Relaxed structures: P21/c MoO2(10-1) on Pnma BaCO3(001)

4 cells of MoO2(10-1) on 3 of BaCO3(001), with [101] along [010]; the film is strained by −3.3% and −4.4% in the plane and +4.6% along its normal. The learned potential PET-MAD placed the film on the substrate, for up to three pairs of terminations. DFT then relaxed up to 6 Å on each side of the interface, with the rest of the substrate held and the rest of the film rigid, and the same atoms of each slab alone.

The interface (30 Ba, 30 C, 40 Mo and 170 O atoms), relaxed in r2SCAN+rVV10:
270
Lattice="5.3228 0 0 0 18.8141 0 0 0 50.4" pbc="T T F"
O 3.989 0.773 7.215
O 3.989 7.044 7.215
O 3.989 13.315 7.215
Ba 1.331 1.686 7.314
Ba 1.331 7.957 7.314
Ba 1.331 14.229 7.314
O 2.867 3.624 8.081
O 5.113 3.614 8.085
O 2.867 9.895 8.081
O 5.113 9.886 8.085
O 2.867 16.166 8.081
O 5.113 16.157 8.085
C 3.991 0.594 8.476
C 3.991 6.865 8.476
C 3.991 13.137 8.476
C 3.989 3.666 8.704
C 3.989 9.937 8.704
C 3.989 16.209 8.704
O 2.879 0.541 9.142
O 5.107 0.532 9.136
O 2.879 6.813 9.142
O 5.107 6.804 9.136
O 2.879 13.084 9.142
O 5.107 13.075 9.136
O 3.988 3.779 10
O 3.988 10.05 10
O 3.988 16.322 10
Ba 1.329 4.746 10.115
Ba 1.329 11.017 10.115
Ba 1.329 17.288 10.115
Ba 3.993 1.553 11.582
Ba 3.993 7.824 11.582
Ba 3.993 14.096 11.582
O 1.33 2.549 11.736
O 1.33 8.821 11.736
O 1.33 15.092 11.736
O 0.21 5.743 12.481
O 2.452 5.743 12.481
O 0.21 12.015 12.481
O 2.452 12.015 12.481
O 0.21 18.286 12.481
O 2.452 18.286 12.481
C 1.331 2.607 13.023
C 1.331 8.878 13.023
C 1.331 15.149 13.023
C 1.331 5.742 13.129
C 1.331 12.014 13.129
C 1.331 18.285 13.129
O 0.21 2.608 13.671
O 2.452 2.608 13.671
O 0.21 8.879 13.671
O 2.452 8.879 13.671
O 0.21 15.15 13.671
O 2.452 15.15 13.671
O 1.331 5.693 14.423
O 1.331 11.965 14.423
O 1.331 18.236 14.423
Ba 3.992 4.678 14.558
Ba 3.992 10.949 14.558
Ba 3.992 17.221 14.558
Ba 1.331 1.593 16.054
Ba 1.331 7.865 16.054
Ba 1.331 14.136 16.054
O 3.992 0.578 16.189
O 3.992 6.849 16.189
O 3.992 13.121 16.189
O 2.871 3.664 16.941
O 5.113 3.664 16.941
O 2.871 9.935 16.941
O 5.113 9.935 16.941
O 2.871 16.207 16.941
O 5.113 16.207 16.941
C 3.992 0.529 17.482
C 3.992 6.8 17.482
C 3.992 13.072 17.482
C 3.992 3.665 17.589
C 3.992 9.936 17.589
C 3.992 16.207 17.589
O 2.871 0.528 18.131
O 5.113 0.528 18.131
O 2.871 6.8 18.131
O 5.113 6.8 18.131
O 2.871 13.071 18.131
O 5.113 13.071 18.131
O 3.992 3.714 18.882
O 3.992 9.985 18.882
O 3.992 16.256 18.882
Ba 1.331 4.729 19.017
Ba 1.331 11.001 19.017
Ba 1.331 17.272 19.017
Ba 3.992 1.542 20.513
Ba 3.992 7.814 20.513
Ba 3.992 14.085 20.513
O 1.331 2.558 20.648
O 1.331 8.829 20.648
O 1.331 15.1 20.648
O 0.21 5.743 21.4
O 2.452 5.743 21.4
O 0.21 12.015 21.4
O 2.452 12.015 21.4
O 0.21 18.286 21.4
O 2.452 18.286 21.4
C 1.331 2.607 21.942
C 1.331 8.878 21.942
C 1.331 15.149 21.942
C 1.331 5.742 22.048
C 1.331 12.014 22.048
C 1.331 18.285 22.048
O 0.21 2.608 22.59
O 2.452 2.608 22.59
O 0.21 8.879 22.59
O 2.452 8.879 22.59
O 0.21 15.15 22.59
O 2.452 15.15 22.59
O 1.33 5.691 23.335
O 1.33 11.984 23.336
O 1.331 18.225 23.336
Ba 3.99 4.681 23.484
Ba 3.991 10.968 23.482
Ba 3.991 17.208 23.532
Ba 1.327 1.613 24.949
Ba 1.325 7.868 24.96
Ba 1.327 14.2 25.024
O 3.987 0.614 25.09
O 3.985 6.868 25.121
O 3.987 13.2 25.097
O 2.866 3.666 25.845
O 5.096 3.66 25.845
O 2.867 9.927 25.835
O 5.101 9.924 25.838
O 2.868 16.262 26.015
O 5.104 16.261 26.017
C 3.989 0.559 26.391
C 3.985 6.784 26.42
C 3.988 13.024 26.388
C 3.981 3.681 26.516
C 3.984 9.972 26.503
C 3.986 16.323 26.679
O 2.869 0.544 27.007
O 5.11 0.544 27.008
O 2.863 6.749 27.033
O 5.107 6.752 27.035
O 2.866 12.947 26.996
O 5.109 12.948 26.997
O 3.98 3.789 27.783
Ba 1.317 4.727 27.793
O 3.983 10.117 27.763
Ba 1.323 10.934 27.819
O 3.987 16.514 27.941
Ba 1.325 17.449 27.952
O 2.543 9.764 30.335
O 5.315 9.756 30.337
O 2.551 0.137 30.386
O 5.302 0.127 30.384
O 2.553 4.958 30.359
O 5.307 4.961 30.355
O 5.298 14.345 30.375
O 2.553 14.36 30.372
Mo 3.933 5.327 31.649
Mo 3.932 10.052 31.64
Mo 3.93 0.596 31.65
Mo 3.928 14.745 31.653
Mo 1.26 0.559 31.758
Mo 1.262 5.289 31.76
Mo 1.263 10.011 31.76
Mo 1.261 14.701 31.758
O 2.598 1.91 32.285
O 5.252 1.897 32.336
O 2.602 6.611 32.327
O 2.596 16.046 32.309
O 5.251 6.596 32.382
O 2.604 11.32 32.352
O 5.248 11.301 32.409
O 5.253 16.027 32.363
O 1.253 4.049 33.149
O 3.93 4.177 33.075
O 1.256 8.751 33.141
O 3.93 8.88 33.058
O 3.93 13.598 33.088
O 3.929 18.303 33.106
O 1.255 13.463 33.157
O 1.253 18.174 33.177
Mo 2.726 2.92 34.093
Mo 2.728 7.636 34.1
Mo 2.728 12.34 34.112
Mo 2.726 17.034 34.108
Mo 5.117 2.951 34.159
Mo 5.117 7.667 34.165
Mo 5.118 12.372 34.178
Mo 5.117 17.065 34.175
O 1.266 1.843 35.01
O 1.267 6.558 35.019
O 1.268 11.263 35.028
O 1.267 15.955 35.018
O 3.902 1.75 35.151
O 3.903 6.463 35.157
O 3.904 11.167 35.163
O 3.903 15.861 35.158
O 2.575 4.112 35.566
O 2.575 8.823 35.569
O 2.574 13.522 35.58
O 2.573 18.216 35.581
O 5.19 4.199 35.662
O 5.19 8.909 35.667
O 5.19 13.611 35.677
O 5.19 18.308 35.675
Mo 1.342 0.595 36.579
Mo 1.342 5.298 36.579
Mo 1.342 10.002 36.579
Mo 1.342 14.706 36.579
Mo 3.752 0.532 36.7
Mo 3.752 5.236 36.7
Mo 3.752 9.94 36.7
Mo 3.752 14.643 36.7
O 5.224 1.589 37.647
O 5.224 6.292 37.647
O 5.224 10.995 37.647
O 5.224 15.699 37.647
O 2.524 1.658 37.767
O 2.524 6.362 37.767
O 2.524 11.065 37.767
O 2.524 15.769 37.767
O 1.212 4.027 38.083
O 1.212 8.731 38.083
O 1.212 13.434 38.083
O 1.212 18.138 38.083
O 3.833 3.95 38.218
O 3.833 8.653 38.218
O 3.833 13.357 38.218
O 3.833 18.06 38.218
Mo 5.296 2.868 39.097
Mo 5.296 7.571 39.097
Mo 5.296 12.275 39.097
Mo 5.296 16.978 39.097
Mo 2.392 2.92 39.193
Mo 2.392 7.623 39.193
Mo 2.392 12.327 39.193
Mo 2.392 17.03 39.193
O 3.863 1.834 40.208
O 3.863 6.538 40.208
O 3.863 11.241 40.208
O 3.863 15.945 40.208
O 1.16 1.768 40.286
O 1.16 6.471 40.286
O 1.16 11.175 40.286
O 1.16 15.878 40.286
O 5.162 4.045 40.748
O 5.162 8.748 40.748
O 5.162 13.452 40.748
O 5.162 18.155 40.748
O 2.49 4.101 40.843
O 2.49 8.804 40.843
O 2.49 13.508 40.843
O 2.49 18.211 40.843
Mo 3.888 0.589 41.594
Mo 3.888 5.293 41.594
Mo 3.888 9.996 41.594
Mo 3.888 14.7 41.594
Mo 1.086 0.552 41.68
Mo 1.086 5.255 41.68
Mo 1.086 9.959 41.68
Mo 1.086 14.662 41.68
O 2.508 0.988 42.864
O 2.508 5.691 42.864
O 2.508 10.395 42.864
O 2.508 15.099 42.864
O 5.117 0.742 43.05
O 5.117 5.446 43.05
O 5.117 10.149 43.05
O 5.117 14.853 43.05

The strained slab of P21/c MoO2(10-1) alone (40 Mo and 80 O atoms), relaxed in r2SCAN+rVV10:
120
Lattice="5.3228 0 0 0 18.8141 0 0 0 25.92" pbc="T T F"
O 2.531 0.269 6.698
O 5.253 0.251 6.702
O 2.531 4.972 6.698
O 5.253 4.955 6.702
O 2.531 9.675 6.698
O 5.253 9.658 6.702
O 2.531 14.379 6.698
O 5.253 14.362 6.702
Mo 3.894 0.658 7.983
Mo 3.894 5.362 7.983
Mo 3.894 10.065 7.983
Mo 3.894 14.769 7.983
Mo 1.228 0.621 8.068
Mo 1.228 5.325 8.068
Mo 1.228 10.028 8.068
Mo 1.228 14.732 8.068
O 2.564 1.962 8.63
O 2.564 6.665 8.63
O 2.564 11.369 8.63
O 2.564 16.072 8.63
O 5.218 1.945 8.683
O 5.218 6.648 8.683
O 5.218 11.352 8.683
O 5.218 16.055 8.683
O 3.895 4.224 9.422
O 3.895 8.927 9.422
O 3.895 13.631 9.422
O 3.895 18.334 9.422
O 1.221 4.093 9.477
O 1.221 8.797 9.477
O 1.221 13.501 9.477
O 1.221 18.204 9.477
Mo 2.693 2.955 10.42
Mo 2.693 7.659 10.42
Mo 2.693 12.362 10.42
Mo 2.693 17.066 10.42
Mo 5.084 2.987 10.486
Mo 5.084 7.691 10.486
Mo 5.084 12.394 10.486
Mo 5.084 17.098 10.486
O 1.233 1.874 11.334
O 1.233 6.577 11.334
O 1.233 11.281 11.334
O 1.233 15.985 11.334
O 3.871 1.779 11.469
O 3.871 6.483 11.469
O 3.871 11.187 11.469
O 3.871 15.89 11.469
O 2.541 4.137 11.893
O 2.541 8.841 11.893
O 2.541 13.544 11.893
O 2.541 18.248 11.893
O 5.156 4.227 11.987
O 5.156 8.931 11.987
O 5.156 13.634 11.987
O 5.156 18.338 11.987
Mo 1.309 0.622 12.895
Mo 1.309 5.326 12.895
Mo 1.309 10.03 12.895
Mo 1.309 14.733 12.895
Mo 3.719 0.56 13.016
Mo 3.719 5.263 13.016
Mo 3.719 9.967 13.016
Mo 3.719 14.671 13.016
O 5.191 1.616 13.963
O 5.191 6.319 13.963
O 5.191 11.023 13.963
O 5.191 15.726 13.963
O 2.491 1.686 14.082
O 2.491 6.389 14.082
O 2.491 11.093 14.082
O 2.491 15.796 14.082
O 1.179 4.054 14.399
O 1.179 8.758 14.399
O 1.179 13.461 14.399
O 1.179 18.165 14.399
O 3.8 3.977 14.534
O 3.8 8.68 14.534
O 3.8 13.384 14.534
O 3.8 18.087 14.534
Mo 5.263 2.895 15.413
Mo 5.263 7.599 15.413
Mo 5.263 12.302 15.413
Mo 5.263 17.006 15.413
Mo 2.358 2.947 15.509
Mo 2.358 7.651 15.509
Mo 2.358 12.354 15.509
Mo 2.358 17.058 15.509
O 3.83 1.862 16.523
O 3.83 6.565 16.523
O 3.83 11.269 16.523
O 3.83 15.972 16.523
O 1.127 1.795 16.602
O 1.127 6.498 16.602
O 1.127 11.202 16.602
O 1.127 15.906 16.602
O 5.129 4.072 17.064
O 5.129 8.776 17.064
O 5.129 13.479 17.064
O 5.129 18.183 17.064
O 2.457 4.128 17.159
O 2.457 8.832 17.159
O 2.457 13.535 17.159
O 2.457 18.238 17.159
Mo 3.855 0.617 17.909
Mo 3.855 5.32 17.909
Mo 3.855 10.024 17.909
Mo 3.855 14.727 17.909
Mo 1.053 0.579 17.995
Mo 1.053 5.283 17.995
Mo 1.053 9.986 17.995
Mo 1.053 14.69 17.995
O 2.475 1.015 19.18
O 2.475 5.719 19.18
O 2.475 10.422 19.18
O 2.475 15.126 19.18
O 5.084 0.77 19.366
O 5.084 5.473 19.366
O 5.084 10.177 19.366
O 5.084 14.88 19.366
